Relaxed surfaces of CsAgHfTe2S (P21/m)

Miller indices refer to the conventional cell with roughly a = 9.1 Å, b = 4.1 Å, c = 10.6 Å, beta = 113.6°. A slab's termination, or an adsorbate's site, needn't be the most stable one. Unless it was free, the lattice is the bulk crystal's, which may come from another functional.

A (10-1) slab (8 Ag, 8 Cs, 8 Hf, 8 S and 16 Te atoms), relaxed in r2SCAN+rVV10:
48
Lattice="8.1199 0 0 0 10.8643 0 0 0 32.7471" pbc="T T F"
Cs 7.146 2.941 8.519
Cs 5.011 7.977 8.506
Te 1.039 0.319 10.069
Te 5.044 0.413 10.098
Te 1.076 4.998 10.653
Te 5.038 4.975 10.704
S 3.055 8.064 11.192
S 7.089 8.061 11.173
Ag 1.042 2.384 11.921
Ag 5.064 2.42 12.019
Hf 7.117 10.47 12.042
Hf 3.031 10.462 12.072
Ag 7.153 4.401 12.518
Hf 1.01 7.163 12.482
Ag 3.015 4.383 12.62
Hf 5.079 7.169 12.554
S 1.006 9.577 13.405
S 5.081 9.591 13.409
Te 7.128 1.82 13.844
Te 3.03 1.801 13.881
Te 3.029 6.411 14.485
Te 7.121 6.379 14.463
Cs 1.017 3.831 16.391
Cs 5.079 3.832 16.359
Cs 3.041 9.726 16.388
Cs 7.103 9.727 16.356
Te 5.091 7.147 18.262
Te 0.999 7.179 18.284
Te 0.992 0.874 18.903
Te 5.09 0.892 18.866
S 3.039 3.967 19.338
S 7.114 3.981 19.342
Ag 5.105 9.175 20.127
Hf 3.041 6.389 20.193
Ag 0.967 9.157 20.229
Hf 7.11 6.395 20.265
Ag 3.055 0.274 20.728
Hf 1.003 3.088 20.705
Hf 5.089 3.096 20.675
Ag 7.078 0.309 20.826
S 1.031 5.497 21.574
S 5.065 5.494 21.555
Te 3.082 8.584 22.043
Te 7.044 8.56 22.094
Te 3.076 2.281 22.649
Te 7.081 2.375 22.678
Cs 3.109 5.581 24.241
Cs 0.974 10.617 24.228

A (10-1) slab (4 Ag, 4 Cs, 4 Hf, 4 S and 8 Te atoms), relaxed in r2SCAN+rVV10 with the first 8 atoms held:
24
Lattice="4.0599 0 0 0 10.8643 0 0 0 30.8291" pbc="T T F"
Hf 1.015 7.171 12.502
Ag 3.045 4.38 12.573
S 1.015 9.574 13.41
Te 3.045 1.806 13.885
Te 3.045 6.399 14.457
Cs 1.015 3.842 16.375
Cs 3.045 9.716 16.372
Te 1.015 7.159 18.29
Cs 3.045 2.927 8.435
Cs 1.015 7.955 8.418
Te 1.015 0.368 10.081
Te 1.015 4.964 10.649
S 3.045 8.077 11.093
Ag 1.015 2.386 12.006
Hf 3.045 10.451 12.072
Te 1.015 0.896 18.795
S 3.045 3.976 19.274
Hf 3.045 6.321 20.25
Ag 1.015 9.202 20.181
Ag 3.045 0.329 20.682
Hf 1.015 3.132 20.733
S 1.015 5.52 21.585
Te 3.045 8.654 22.015
Te 3.045 2.292 22.599

A (21-1) slab (8 Ag, 8 Cs, 8 Hf, 8 S and 16 Te atoms), relaxed in r2SCAN+rVV10 with the first 24 atoms held:
48
Lattice="11.3745 0 0 -5.0259 10.4526 0 0 0 27.2078" pbc="T T F"
Ag 6.699 3.488 11.225
Te 8.432 5.725 11.437
Te 4.141 4.356 11.797
S 3.726 8.245 11.796
Hf 5.811 6.75 11.921
Cs 0.787 6.191 12.023
Cs 3.56 0.631 12.149
Hf 9.91 0.071 12.252
Te 0.207 2.466 12.376
S 6.97 9.028 12.376
Te 7.29 1.096 12.735
Ag 9.023 3.333 12.947
Ag 8.148 5.761 14.261
Te -1.493 7.999 14.473
S 10.201 0.066 14.832
Te 5.59 6.629 14.832
Hf -4.114 9.024 14.956
Cs 2.236 8.464 15.059
Cs 5.01 2.904 15.184
Hf -0.015 2.345 15.287
S 2.07 0.85 15.411
Te 1.656 4.739 15.411
Te 8.739 3.37 15.77
Ag -0.903 5.607 15.982
Te 6.827 3.447 8.286
S 2.582 6.126 8.395
Ag 5.113 1.308 8.671
Te 2.612 2.309 8.671
Cs -0.72 3.943 8.695
Cs -2.989 8.891 8.817
Hf 4.3 4.49 9.033
Te 0.817 9.146 9.226
Te 10.071 0.178 9.256
S 5.634 6.833 9.392
Hf 3.516 8.21 9.392
Ag 7.533 0.989 9.932
Ag -1.737 8.106 17.276
Hf 2.281 0.885 17.816
S 0.163 2.262 17.816
Te -4.274 8.917 17.952
Te -0.046 10.401 17.982
Hf 1.496 4.604 18.174
Cs 8.785 0.204 18.391
Cs 6.517 5.152 18.512
Te 3.184 6.785 18.536
Ag 0.684 7.787 18.537
S 3.214 2.969 18.813
Te -1.03 5.648 18.922

A (11-1) slab (6 Ag, 6 Cs, 6 Hf, 6 S and 12 Te atoms), relaxed in r2SCAN+rVV10 with the first 12 atoms held:
36
Lattice="10.0057 0 0 4.4359 9.9175 0 0 0 26.4743" pbc="T T F"
S 2.329 2.021 11.827
Hf 6.526 9.412 12.23
Cs 9.147 3.601 12.329
Ag 4.994 4.869 12.457
Te 7.118 6.739 13.04
Te 13.794 9.791 13.18
Te 5.711 2.337 13.295
Te 12.387 5.389 13.434
Ag 4.505 7.259 14.017
Cs 10.358 8.527 14.146
Hf 2.973 2.716 14.244
S 2.734 0.19 14.648
S 3.974 1.089 8.197
Cs 10.924 2.828 8.444
Te 8.71 6.243 8.506
Ag 6.904 4.165 9.124
Hf 7.968 8.864 9.063
Te 4.206 4.637 9.643
Te 5.302 9.05 9.579
Te 7.458 1.589 9.719
Cs 11.979 7.666 10.331
Ag 6.248 6.551 10.389
Hf 4.803 1.998 10.487
S 8.904 9.379 11.191
S 10.601 2.749 15.283
Hf 0.26 0.213 15.987
Cs 7.526 4.462 16.143
Ag 3.251 5.577 16.086
Te 7.611 0.621 16.755
Te 5.293 7.491 16.831
Te 4.197 3.078 16.896
Ag 12.602 7.963 17.35
Hf 1.532 3.264 17.411
Te 10.795 5.885 17.969
Cs 8.581 9.3 18.03
S 1.09 1.121 18.278

A (011) slab (6 Ag, 6 Cs, 6 Hf, 6 S and 12 Te atoms), relaxed in r2SCAN+rVV10 with the first 12 atoms held:
36
Lattice="9.145 0 0 -4.2916 10.5338 0 0 0 28.57" pbc="T T F"
Te -2.747 9.039 12.887
S 0.953 9.056 12.895
Ag 6.816 3.938 12.957
Te -0.005 5.522 13.619
Hf 5.506 0.881 13.88
Cs 3.54 6.936 14.209
Cs 1.314 2.033 14.361
Hf -0.653 8.088 14.69
Te 4.858 3.447 14.951
Ag -1.963 5.031 15.613
S -0.391 10.446 15.675
Te 3.309 10.464 15.683
Te 7.39 2.677 8.265
S 4.481 0.46 9.2
Ag -2.052 5.11 9.448
Te -0.488 7.429 9.442
Cs 3.293 9.009 9.419
Hf 5.601 2.337 10.301
Cs 1.256 3.784 10.274
Te 4.805 4.982 11.023
Hf -0.606 9.678 11.157
Ag -1.873 6.611 11.816
Te 7.636 1.419 12.05
S 3.794 1.491 12.163
S 1.059 7.478 16.407
Te -2.783 7.55 16.52
Ag 6.727 2.358 16.754
Hf 1.168 9.825 17.413
Te 0.048 3.987 17.547
Cs 3.598 5.185 18.296
Hf -0.747 6.632 18.269
Te 5.341 1.54 19.128
Ag 6.905 3.859 19.122
Cs -2.732 10.494 19.151
S 0.372 8.509 19.37
Te -2.537 6.293 20.305
